Relaxed structures from a DFT study of C on Si's site near the interface of SiO2 on the polar faces of 4H-SiC

They can include metastable forms and reference structures, such as a clean host or a free molecule. Learned potentials proposed many of the starting structures, and made any amorphous part.

A periodic cell (C92H8O63Si119, charge +2), relaxed in r2SCAN:
282
Lattice="11.0972 0 0 -0.4268 11.089 0 -0.8096 0.6209 25.9901" pbc="T T T"
C 4.054 4.634 0.505
C 4.928 1.633 0.644
C 3.167 7.629 0.629
C 7.963 1.039 0.729
C 0.961 5.296 0.722
C 6.162 6.863 0.704
C 8.276 9.027 0.694
C 10.85 0.111 0.755
C 1.88 2.379 0.766
C 10.009 3.042 0.787
C 7.028 3.886 0.771
C 9.187 6.059 0.803
C 0.186 8.287 0.795
C 5.307 9.817 0.786
C 2.315 10.562 0.758
Si 3.621 2.899 1.231
Si 2.751 5.862 1.169
Si 6.586 2.173 1.341
Si 5.732 5.131 1.29
Si 4.874 8.089 1.33
Si 1.892 8.828 1.346
Si 7.035 10.322 1.273
Si 1.452 0.655 1.385
Si 0.594 3.574 1.387
Si 8.731 4.31 1.386
Si -0.231 6.603 1.449
Si 7.851 7.335 1.359
Si 9.979 9.503 1.358
Si 4.031 11.045 1.357
Si 9.631 1.356 1.501
C 2.745 5.843 3.124
C 6.596 2.145 3.228
C 3.617 2.893 3.163
C 5.729 5.109 3.194
C 7.887 7.323 3.247
C 4.873 8.072 3.217
C 1.891 8.812 3.244
C 10.001 9.52 3.23
C 7.049 10.307 3.204
C 4.038 11.033 3.239
C 1.461 0.657 3.275
C 9.602 1.371 3.343
C 0.614 3.611 3.264
C 8.734 4.351 3.259
C -0.232 6.583 3.301
Si 5.308 3.384 3.838
Si 2.337 4.126 3.819
Si 4.445 6.342 3.821
Si 6.584 8.573 3.84
Si 6.176 0.424 3.859
Si 3.179 1.171 3.856
Si 0.207 1.898 3.925
Si 8.298 2.623 3.887
Si 10.437 4.852 3.891
Si 7.441 5.596 3.853
Si 1.496 7.077 3.856
Si 9.586 7.85 3.921
Si 3.595 9.312 3.865
Si 0.576 10.018 3.909
Si 8.754 10.723 3.926
C 5.318 3.373 5.739
C 2.344 4.123 5.731
C 7.468 5.61 5.743
C 4.453 6.341 5.723
C 1.495 7.071 5.747
C 6.576 8.562 5.735
C 6.203 0.401 5.75
C 3.17 1.144 5.757
C 0.203 1.911 5.796
C 8.311 2.599 5.766
C 10.434 4.884 5.767
C 9.629 8.002 5.834
C 3.572 9.309 5.756
C 0.428 9.976 5.838
C 8.869 10.617 5.839
Si 1.444 0.643 6.409
Si 9.608 1.351 6.39
Si 6.596 2.126 6.377
Si 3.608 2.879 6.384
Si 0.638 3.644 6.382
Si 8.736 4.349 6.371
Si 5.74 5.113 6.358
Si 2.765 5.839 6.382
Si -0.219 6.627 6.378
Si 7.888 7.364 6.368
Si 4.867 8.066 6.37
Si 1.857 8.799 6.396
C 10.012 9.53 6.407
Si 7.063 10.25 6.4
Si 4.048 11.015 6.39
C 10.01 9.536 8.068
C 8.731 4.354 8.245
C 5.727 5.112 8.238
C -0.213 6.583 8.243
C 7.859 7.331 8.232
C 1.481 0.674 8.287
C 9.577 1.391 8.255
C 6.582 2.124 8.257
C 3.613 2.884 8.281
C 0.643 3.634 8.258
C 2.759 5.843 8.276
C 4.882 8.065 8.261
C 1.907 8.799 8.275
C 7.014 10.279 8.28
C 4.039 11.021 8.282
Si 6.994 3.854 8.839
Si 9.164 6.111 8.824
Si 7.878 0.914 8.916
Si 4.886 1.648 8.943
Si 1.911 2.401 8.926
Si 10.043 3.104 8.854
Si 4.037 4.605 8.919
Si 1.057 5.348 8.915
Si 6.163 6.831 8.888
Si 3.188 7.564 8.919
Si 0.188 8.312 8.854
Si 8.316 9.047 8.854
Si 5.312 9.78 8.922
Si 2.336 10.522 8.913
Si -0.662 11.247 8.86
C 10.053 3.092 10.714
C 6.981 3.848 10.686
C 9.16 6.118 10.667
C 7.877 0.924 10.819
C 1.906 2.413 10.826
C 4.037 4.611 10.822
C 1.051 5.347 10.818
C 6.164 6.833 10.78
C 3.19 7.57 10.819
C 0.181 8.309 10.754
C 8.311 9.05 10.76
C 5.311 9.784 10.821
C 2.33 10.527 10.796
C -0.67 11.261 10.762
C 4.879 1.652 10.867
Si 8.723 4.361 11.107
Si 1.466 0.676 11.404
Si 5.767 5.099 11.399
Si -0.265 6.571 11.394
Si 7.88 7.308 11.383
Si 1.886 8.806 11.415
Si 10.009 9.547 11.396
Si 7.023 10.281 11.436
Si 9.584 1.422 11.453
Si 6.603 2.167 11.462
Si 3.598 2.906 11.513
Si 0.601 3.628 11.47
Si 2.76 5.849 11.467
Si 4.897 8.065 11.474
Si 4.02 11.001 11.488
C 8.747 4.331 12.829
C 1.474 0.676 13.257
C 5.82 5.078 13.272
C -0.285 6.538 13.292
C 7.904 7.271 13.276
C 1.873 8.795 13.286
C 10.017 9.558 13.259
C 7.024 10.276 13.321
C 9.588 1.447 13.424
C 6.622 2.175 13.387
C 0.568 3.627 13.412
C 2.785 5.859 13.366
C 4.92 8.053 13.406
C 4.019 10.977 13.401
C 3.584 2.921 13.466
Si 7.636 5.441 13.809
Si 8.355 2.88 13.896
Si 10.195 4.799 13.863
Si 4.554 6.3 13.94
Si 1.417 7.077 13.908
Si 9.594 7.82 13.856
Si 0.614 10.048 13.893
Si 8.728 10.777 13.94
Si 6.168 0.426 13.977
Si 3.16 1.147 13.971
Si 0.226 1.874 14.004
Si 5.348 3.414 13.98
Si 6.661 8.528 13.973
Si 3.551 9.215 14.044
Si 2.244 4.199 14.063
C 8.718 4.416 15.155
H 1.248 7.152 15.353
O 9.536 7.951 15.482
O 0.665 10.217 15.533
O 6.056 0.43 15.586
O 2.953 1.023 15.595
O 5.517 3.629 15.603
O 4.799 6.163 15.56
O 6.99 8.564 15.598
O 3.314 8.933 15.65
O 8.734 10.52 15.565
O 0.432 1.663 15.655
O 1.979 4.483 15.669
Si 8.486 9.011 16.148
Si 1.528 0.546 16.237
H 8.696 4.459 16.241
Si 5.185 4.915 16.541
H 10.408 1.776 17.13
Si 2.389 5.131 17.116
O 2.436 6.747 17.092
Si 3.073 8.243 17.125
Si 6.221 0.744 17.157
O 7.448 1.782 17.308
O 3.871 4.562 17.409
O 4.881 1.449 17.749
O 6.274 5.286 17.664
O 8.756 8.961 17.71
O 4.54 8.178 17.782
O 1.22 11.508 17.832
O 6.083 10.398 17.862
O 10.006 1.519 17.97
O 2.081 9.109 18.063
O 1.493 4.576 18.34
Si 8.597 2.156 18.388
O 8.723 3.778 18.504
Si 5.577 9.062 18.64
O 8.952 6.483 18.695
Si 8.389 7.985 18.947
Si 1.471 10.326 18.948
O 6.777 8.059 19.044
Si 4.556 2.212 19.151
O 2.993 2.6 19.283
Si 5.887 5.037 19.266
O 5.493 3.48 19.408
Si 8.706 5.077 19.479
O 0.053 10.02 19.646
Si 1.88 3.695 19.664
H 4.832 5.929 19.737
O 8.137 1.462 19.779
O 4.847 9.551 19.981
O 7.235 5.229 20.14
O 0.528 2.986 20.21
O 2.498 10.667 20.172
O 4.968 1.159 20.298
O 9.042 8.588 20.283
O 9.807 4.869 20.637
Si 4.052 10.761 20.67
Si 10.081 9.702 20.814
O 2.429 4.65 20.887
Si 8.657 1.173 21.275
Si -0.522 3.601 21.295
O 9.242 10.994 21.31
O 9.509 2.482 21.735
O 1.052 6.709 21.756
O -0.235 9.043 22.078
O 7.345 0.933 22.22
Si 1.641 5.252 22.173
O 4.508 10.662 22.226
O 0.395 4.229 22.504
Si 0.194 7.654 22.748
Si 5.614 11.517 23.059
O 9.963 6.81 23.203
O 2.518 5.515 23.517
O 5.218 1.559 23.845
O 8.821 4.47 24.115
O 1.136 7.929 24.051
O 4.115 3.704 24.229
O 9.767 2.037 24.317
O 5.081 5.989 24.32
O 3.938 8.184 24.279
O 6.69 8.233 24.286
O 2.4 10.126 24.344
O 8.708 10.375 24.334
O 6.15 10.641 24.303
O -0.001 11.231 24.333
O 2.608 1.597 24.373
Si 9.585 5.885 24.456
Si 3.674 5.179 24.595
Si 4.07 2.205 24.741
Si 5.324 7.513 24.815
Si 2.439 8.567 24.758
Si 7.312 9.67 24.822
Si 1.498 11.324 24.896
Si 9.632 11.626 24.873
Si 8.796 3.12 25.041
O 7.447 2.129 25.332
O -0.106 5.693 25.3
O 8.561 6.777 25.368
H 0.985 3.004 25.661
H 6.249 4.494 25.666
H -0.633 8.848 25.69
H 4.477 10.45 25.682

A periodic cell (C92H8O63Si119, charge -1, net moment 1 μB), relaxed in r2SCAN:
282
Lattice="11.0972 0 0 -0.4268 11.089 0 -0.8096 0.6209 25.9901" pbc="T T T"
C 4.053 4.616 0.509
C 3.159 7.613 0.644
C 4.931 1.616 0.654
C 0.967 5.279 0.723
C 6.145 6.844 0.702
C 8.27 9.009 0.707
C 10.846 0.088 0.777
C 7.96 1.02 0.755
C 1.88 2.355 0.773
C 10.01 3.027 0.797
C 7.029 3.871 0.781
C 9.177 6.048 0.812
C 0.178 8.271 0.806
C 5.309 9.801 0.805
C 2.315 10.543 0.776
Si 3.619 2.877 1.244
Si 2.745 5.836 1.182
Si 5.732 5.111 1.303
Si 4.872 8.069 1.348
Si 7.043 10.302 1.305
Si 1.452 0.635 1.409
Si 6.595 2.157 1.359
Si 0.603 3.559 1.393
Si 8.734 4.3 1.399
Si -0.228 6.563 1.435
Si 7.843 7.3 1.357
Si 1.88 8.806 1.37
Si 9.977 9.473 1.396
Si 4.034 11.025 1.378
Si 9.631 1.339 1.521
C 2.746 5.828 3.129
C 6.595 2.132 3.242
C 3.614 2.877 3.167
C 5.72 5.091 3.197
C 7.857 7.297 3.221
C 4.867 8.06 3.227
C 7.055 10.295 3.229
C 1.458 0.636 3.29
C 0.618 3.591 3.264
C 8.733 4.336 3.267
C -0.218 6.546 3.271
C 1.882 8.801 3.263
C 9.989 9.477 3.264
C 4.038 11.021 3.253
C 9.604 1.355 3.358
Si 5.305 3.367 3.847
Si 2.336 4.111 3.825
Si 4.442 6.325 3.828
Si 6.592 8.549 3.847
Si 6.183 0.408 3.873
Si 3.179 1.156 3.868
Si 0.213 1.884 3.937
Si 8.302 2.611 3.901
Si 10.444 4.832 3.901
Si 7.433 5.578 3.863
Si 1.481 7.056 3.859
Si 9.567 7.753 3.929
Si 3.589 9.294 3.876
Si 0.557 9.998 3.942
Si 8.773 10.699 3.962
C 5.305 3.356 5.746
C 2.346 4.118 5.736
C 7.408 5.557 5.748
C 4.444 6.334 5.729
C 1.474 7.061 5.749
C 9.534 7.641 5.71
C 6.582 8.549 5.739
C 6.213 0.39 5.761
C 3.188 1.155 5.767
C 0.216 1.901 5.805
C 8.303 2.61 5.777
C 10.453 4.81 5.773
C 3.559 9.304 5.766
C 0.443 10.038 5.88
C 8.895 10.683 5.883
Si -0.265 6.579 6.342
Si 7.89 7.303 6.333
Si 1.47 0.667 6.423
Si 9.607 1.39 6.405
Si 6.594 2.123 6.378
Si 3.609 2.881 6.386
Si 0.644 3.623 6.383
Si 8.727 4.353 6.364
Si 5.717 5.093 6.358
Si 2.75 5.845 6.378
Si 4.868 8.066 6.366
Si 1.828 8.798 6.397
Si 7.088 10.24 6.403
Si 4.051 11.012 6.39
C 10.115 9.952 6.566
C 10.034 9.62 8.104
C 8.731 4.369 8.248
C 5.724 5.117 8.244
C -0.216 6.592 8.232
C 7.862 7.34 8.222
C 1.494 0.697 8.307
C 9.582 1.422 8.272
C 6.584 2.134 8.262
C 3.618 2.895 8.289
C 0.65 3.642 8.265
C 2.759 5.851 8.279
C 4.883 8.072 8.262
C 1.906 8.808 8.279
C 7.021 10.289 8.285
C 4.042 11.027 8.288
Si 6.995 3.869 8.833
Si 9.162 6.132 8.808
Si 0.175 8.335 8.825
Si 8.331 9.064 8.827
Si 7.883 0.931 8.91
Si 4.887 1.661 8.936
Si 1.916 2.421 8.929
Si 10.042 3.13 8.852
Si 4.035 4.621 8.914
Si 1.048 5.368 8.899
Si 6.171 6.845 8.873
Si 3.185 7.576 8.907
Si 5.317 9.79 8.912
Si 2.334 10.536 8.91
Si -0.654 11.296 8.89
C 10.055 3.117 10.717
C 6.987 3.864 10.689
C 9.162 6.134 10.665
C 0.181 8.329 10.746
C 7.883 0.94 10.824
C 1.912 2.431 10.838
C 4.04 4.626 10.827
C 1.053 5.365 10.817
C 6.169 6.847 10.778
C 3.192 7.584 10.818
C 8.319 9.068 10.753
C 5.316 9.798 10.821
C 2.332 10.542 10.802
C -0.662 11.297 10.795
C 4.884 1.665 10.87
Si 8.734 4.374 11.1
Si 1.476 0.695 11.407
Si 9.593 1.445 11.446
Si 6.61 2.18 11.447
Si 5.775 5.111 11.386
Si -0.26 6.589 11.372
Si 7.89 7.323 11.362
Si 1.889 8.817 11.397
Si 10.018 9.568 11.38
Si 7.034 10.292 11.418
Si 3.605 2.918 11.5
Si 0.606 3.645 11.455
Si 2.764 5.861 11.45
Si 4.903 8.075 11.454
Si 4.027 11.011 11.473
C 8.739 4.359 12.826
C 1.48 0.695 13.27
C 5.817 5.099 13.273
C -0.284 6.558 13.285
C 7.903 7.295 13.27
C 1.874 8.812 13.282
C 10.018 9.579 13.258
C 7.027 10.293 13.317
C 9.586 1.472 13.435
C 6.623 2.193 13.387
C 0.567 3.646 13.416
C 2.784 5.876 13.363
C 4.92 8.07 13.404
C 4.022 10.995 13.401
C 3.587 2.937 13.469
Si 10.197 4.818 13.847
Si 7.638 5.463 13.794
Si 9.597 7.836 13.836
Si 8.359 2.9 13.884
Si 4.554 6.316 13.923
Si 1.419 7.091 13.889
Si 0.618 10.062 13.881
Si 8.732 10.795 13.925
Si 6.174 0.441 13.957
Si 3.166 1.162 13.964
Si 0.227 1.893 13.995
Si 5.352 3.429 13.964
Si 2.249 4.212 14.044
Si 6.664 8.544 13.953
Si 3.555 9.23 14.023
C 8.723 4.437 15.151
H 1.257 7.164 15.337
O 9.539 7.962 15.473
O 0.671 10.224 15.533
O 6.066 0.441 15.578
O 2.961 1.038 15.6
O 5.514 3.639 15.601
O 4.788 6.18 15.558
O 6.988 8.578 15.593
O 3.321 8.954 15.646
O 8.734 10.535 15.562
O 0.43 1.674 15.662
O 1.999 4.49 15.667
Si 8.487 9.022 16.123
Si 1.532 0.556 16.221
H 8.705 4.482 16.237
Si 5.187 4.93 16.521
Si 6.219 0.755 17.138
H 10.391 1.747 17.089
Si 2.401 5.143 17.101
O 2.438 6.76 17.099
Si 3.075 8.256 17.104
O 7.441 1.794 17.321
O 3.884 4.585 17.418
O 4.879 1.459 17.74
O 6.278 5.296 17.654
O 8.755 8.964 17.694
O 4.538 8.189 17.78
O 1.22 11.512 17.826
O 6.079 10.414 17.863
O 10.008 1.531 17.952
O 2.088 9.114 18.064
O 1.504 4.592 18.333
Si 8.601 2.156 18.387
O 8.721 3.778 18.52
Si 5.577 9.074 18.629
O 8.95 6.486 18.696
Si 8.39 7.994 18.929
Si 1.477 10.334 18.938
O 6.778 8.071 19.036
Si 4.556 2.221 19.139
Si 5.883 5.046 19.247
O 2.994 2.61 19.279
O 5.494 3.488 19.403
Si 8.701 5.082 19.484
Si 1.883 3.711 19.655
H 4.831 5.937 19.724
O 0.067 10.021 19.656
O 8.156 1.454 19.779
O 4.854 9.56 19.976
O 7.226 5.239 20.134
O 0.525 3.003 20.191
O 2.508 10.678 20.163
O 4.972 1.169 20.286
O 9.045 8.594 20.264
O 9.799 4.871 20.644
Si 4.061 10.772 20.669
Si 10.09 9.692 20.82
O 2.433 4.656 20.883
Si 8.664 1.167 21.283
Si -0.518 3.604 21.295
O 9.249 10.986 21.31
O 9.522 2.475 21.726
O 1.049 6.699 21.76
O -0.242 9.015 22.077
O 7.344 0.933 22.212
Si 1.651 5.249 22.184
O 4.518 10.672 22.219
O 0.41 4.215 22.495
Si 0.185 7.629 22.77
Si 5.62 11.52 23.077
O 9.96 6.776 23.203
O 2.529 5.507 23.515
O 5.214 1.565 23.838
O 8.835 4.433 24.107
O 1.13 7.913 24.058
O 4.088 3.684 24.225
O 9.764 2.01 24.325
O 5.073 5.973 24.313
O 3.919 8.159 24.277
O 6.663 8.235 24.287
O 8.701 10.361 24.339
O 6.157 10.638 24.301
O -0.004 11.216 24.348
O 2.617 1.563 24.377
O 2.385 10.103 24.35
Si 9.587 5.855 24.477
Si 3.672 5.162 24.622
Si 4.067 2.191 24.766
Si 5.309 7.496 24.833
Si 2.431 8.549 24.789
Si 7.308 9.657 24.85
Si 1.494 11.303 24.928
Si 9.629 11.606 24.908
Si 8.799 3.098 25.065
O 7.449 2.112 25.34
O -0.091 5.642 25.278
O 8.541 6.74 25.349
H 0.985 2.974 25.669
H 6.251 4.479 25.677
H -0.644 8.856 25.7
H 4.484 10.439 25.702

A periodic cell (C92H8O63Si119, charge +1, net moment 1 μB), relaxed in HSE06:
282
Lattice="11.0972 0 0 -0.4268 11.089 0 -0.8096 0.6209 25.9901" pbc="T T T"
C 4.07 4.641 0.517
C 3.182 7.627 0.633
C 4.948 1.638 0.661
C 6.173 6.868 0.723
C 8.288 9.035 0.723
C 10.866 0.118 0.786
C 7.978 1.044 0.765
C 1.899 2.396 0.771
C 10.024 3.043 0.836
C 7.045 3.892 0.798
C 0.975 5.309 0.763
C 9.195 6.071 0.839
C 0.196 8.29 0.822
C 5.325 9.821 0.807
C 2.333 10.567 0.771
Si 3.642 2.906 1.24
Si 2.762 5.858 1.183
Si 5.748 5.133 1.302
Si 4.888 8.088 1.339
Si 1.913 8.821 1.341
Si 7.054 10.326 1.3
Si 1.476 0.675 1.38
Si 6.608 2.177 1.365
Si 0.617 3.584 1.411
Si 8.748 4.318 1.415
Si 7.869 7.328 1.373
Si 9.999 9.504 1.379
Si 4.049 11.048 1.369
Si 9.645 1.351 1.537
Si -0.223 6.598 1.477
C 2.755 5.85 3.138
C 3.635 2.909 3.17
C 5.741 5.118 3.207
C 4.886 8.072 3.225
C 1.925 8.806 3.226
C 7.06 10.305 3.231
C 1.488 0.689 3.256
C 6.607 2.151 3.252
C 0.624 3.618 3.289
C 8.744 4.353 3.288
C -0.23 6.599 3.347
C 7.894 7.332 3.27
C 10.034 9.531 3.266
C 4.053 11.04 3.252
C 9.611 1.359 3.389
Si 5.324 3.392 3.847
Si 2.351 4.131 3.829
Si 4.454 6.343 3.827
Si 6.59 8.567 3.845
Si 6.19 0.429 3.866
Si 3.205 1.19 3.854
Si 0.225 1.899 3.933
Si 8.31 2.622 3.906
Si 10.448 4.857 3.91
Si 7.451 5.597 3.861
Si 1.507 7.083 3.861
Si 9.585 7.865 3.934
Si 3.62 9.311 3.862
Si 0.655 10.043 3.851
Si 8.764 10.7 3.943
C 5.334 3.386 5.748
C 2.347 4.129 5.739
C 4.453 6.34 5.732
C 6.578 8.555 5.745
C 0.826 10.099 5.701
C 6.206 0.412 5.757
C 3.22 1.191 5.756
C 0.209 1.906 5.805
C 8.322 2.589 5.783
C 10.434 4.898 5.785
C 7.466 5.6 5.753
C 1.495 7.086 5.755
C 3.629 9.306 5.757
C 9.593 8.039 5.884
C 8.859 10.562 5.887
Si 1.511 0.705 6.407
Si 9.614 1.346 6.413
Si 6.598 2.136 6.385
Si 3.628 2.907 6.391
Si 0.639 3.653 6.387
Si 8.74 4.346 6.382
Si 5.734 5.116 6.366
Si 2.761 5.843 6.388
Si -0.216 6.638 6.4
Si 7.831 7.333 6.388
Si 4.875 8.056 6.379
Si 1.934 8.791 6.395
Si 6.995 10.243 6.421
Si 4.052 11.026 6.392
C 9.609 9.413 6.553
C 9.956 9.517 8.035
C 5.718 5.108 8.243
C 7.842 7.322 8.242
C 1.471 0.667 8.28
C 9.563 1.393 8.26
C 6.573 2.123 8.26
C 3.607 2.884 8.284
C 0.638 3.63 8.257
C 8.723 4.35 8.251
C 2.751 5.84 8.279
C -0.222 6.572 8.25
C 4.873 8.061 8.267
C 1.894 8.8 8.27
C 6.996 10.277 8.29
C 4.028 11.021 8.282
Si 6.982 3.853 8.839
Si 9.151 6.103 8.827
Si 0.171 8.296 8.837
Si -0.687 11.258 8.842
Si 7.86 0.92 8.921
Si 4.873 1.652 8.944
Si 1.901 2.403 8.925
Si 10.036 3.107 8.852
Si 4.024 4.605 8.922
Si 1.05 5.342 8.916
Si 6.14 6.821 8.899
Si 3.173 7.561 8.921
Si 8.245 9.029 8.891
Si 5.285 9.78 8.93
Si 2.324 10.523 8.909
C 10.045 3.087 10.703
C 6.971 3.844 10.682
C 9.149 6.114 10.663
C 0.167 8.308 10.734
C -0.683 11.25 10.742
C 7.865 0.92 10.817
C 1.896 2.408 10.821
C 4.027 4.607 10.821
C 1.041 5.342 10.814
C 6.151 6.827 10.783
C 3.178 7.565 10.815
C 8.293 9.043 10.769
C 5.297 9.78 10.821
C 2.32 10.523 10.788
C 4.869 1.648 10.864
Si 8.721 4.346 11.088
Si 1.458 0.668 11.384
Si 9.579 1.415 11.435
Si 5.76 5.087 11.391
Si -0.271 6.564 11.377
Si 7.871 7.29 11.38
Si 1.878 8.8 11.397
Si 10.003 9.54 11.379
Si 7.008 10.279 11.432
Si 6.593 2.162 11.453
Si 3.589 2.898 11.502
Si 0.593 3.619 11.457
Si 2.753 5.841 11.456
Si 4.886 8.057 11.467
Si 4.011 10.996 11.48
C 8.729 4.334 12.807
C 1.459 0.672 13.239
C 10.004 9.554 13.239
C 5.808 5.077 13.263
C -0.295 6.534 13.273
C 7.89 7.267 13.267
C 1.86 8.792 13.269
C 7.01 10.274 13.313
C 9.575 1.444 13.407
C 6.611 2.173 13.376
C 0.553 3.623 13.4
C 2.773 5.856 13.353
C 4.907 8.051 13.398
C 4.007 10.975 13.394
C 3.57 2.918 13.455
Si 10.185 4.791 13.833
Si 7.628 5.431 13.785
Si 9.585 7.812 13.829
Si 3.145 1.142 13.949
Si 8.348 2.876 13.864
Si 4.545 6.294 13.92
Si 1.408 7.069 13.883
Si 0.604 10.043 13.867
Si 8.719 10.769 13.915
Si 6.158 0.425 13.962
Si 0.214 1.867 13.98
Si 5.338 3.41 13.959
Si 2.234 4.194 14.041
Si 6.653 8.522 13.952
Si 3.539 9.209 14.024
C 8.715 4.405 15.122
H 1.242 7.143 15.329
O 4.789 6.159 15.542
O 9.533 7.942 15.455
O 0.652 10.209 15.507
O 8.729 10.505 15.54
O 6.059 0.441 15.575
O 2.933 1.018 15.573
O 0.414 1.649 15.634
O 5.505 3.628 15.584
O 6.987 8.556 15.576
O 3.303 8.929 15.634
O 1.974 4.482 15.651
Si 8.482 8.997 16.115
Si 1.511 0.535 16.208
H 8.7 4.445 16.207
Si 5.175 4.911 16.515
Si 6.211 0.748 17.143
H 10.39 1.779 17.088
Si 2.386 5.133 17.09
O 2.429 6.747 17.07
Si 3.062 8.243 17.104
O 7.443 1.771 17.322
O 3.865 4.567 17.39
O 6.259 5.276 17.646
O 4.876 1.461 17.733
O 8.747 8.937 17.678
O 4.52 8.192 17.781
O 1.209 11.484 17.805
O 10.009 1.547 17.943
O 6.056 10.403 17.854
O 2.065 9.094 18.05
O 1.498 4.59 18.326
Si 8.6 2.158 18.384
O 8.706 3.78 18.503
Si 5.565 9.068 18.632
O 8.941 6.478 18.707
Si 8.381 7.984 18.928
Si 1.469 10.316 18.93
O 6.77 8.069 19.028
Si 4.542 2.216 19.133
Si 5.868 5.036 19.243
O 2.982 2.605 19.269
O 5.471 3.484 19.402
Si 8.686 5.071 19.483
Si 1.879 3.71 19.648
H 4.818 5.934 19.713
O 0.065 10.017 19.654
O 8.174 1.463 19.781
O 4.857 9.553 19.985
O 7.21 5.227 20.126
O 2.508 10.658 20.145
O 0.525 3.009 20.189
O 4.955 1.162 20.275
O 9.038 8.597 20.254
O 9.775 4.847 20.648
Si 4.055 10.765 20.661
Si 10.086 9.686 20.811
O 2.433 4.654 20.874
Si 8.676 1.164 21.279
Si -0.517 3.597 21.292
O 9.247 10.975 21.312
O 9.544 2.457 21.744
O 1.058 6.695 21.77
O -0.246 9.007 22.07
O 7.355 0.933 22.209
Si 1.657 5.241 22.175
O 4.518 10.686 22.215
O 0.413 4.218 22.489
Si 0.202 7.636 22.766
Si 5.629 11.525 23.06
O 9.984 6.794 23.245
O 2.541 5.489 23.513
O 5.238 1.567 23.849
O 1.161 7.929 24.047
O 8.836 4.472 24.171
O 4.143 3.706 24.252
O 5.087 6.001 24.335
O 3.954 8.195 24.293
O 6.695 8.249 24.313
O 6.171 10.65 24.298
O 2.639 1.594 24.388
O 9.774 2.046 24.353
O 2.398 10.125 24.354
O 8.721 10.387 24.371
O 0.011 11.256 24.36
Si 9.598 5.89 24.514
Si 3.689 5.179 24.612
Si 4.096 2.208 24.761
Si 5.334 7.521 24.84
Si 2.454 8.569 24.77
Si 7.323 9.682 24.85
Si 1.514 11.331 24.916
Si 9.643 11.639 24.909
Si 8.81 3.122 25.094
O -0.097 5.686 25.345
O 7.468 2.132 25.383
O 8.564 6.779 25.401
H 1.003 3.04 25.668
H 6.269 4.501 25.693
H -0.64 8.846 25.719
H 4.503 10.458 25.704
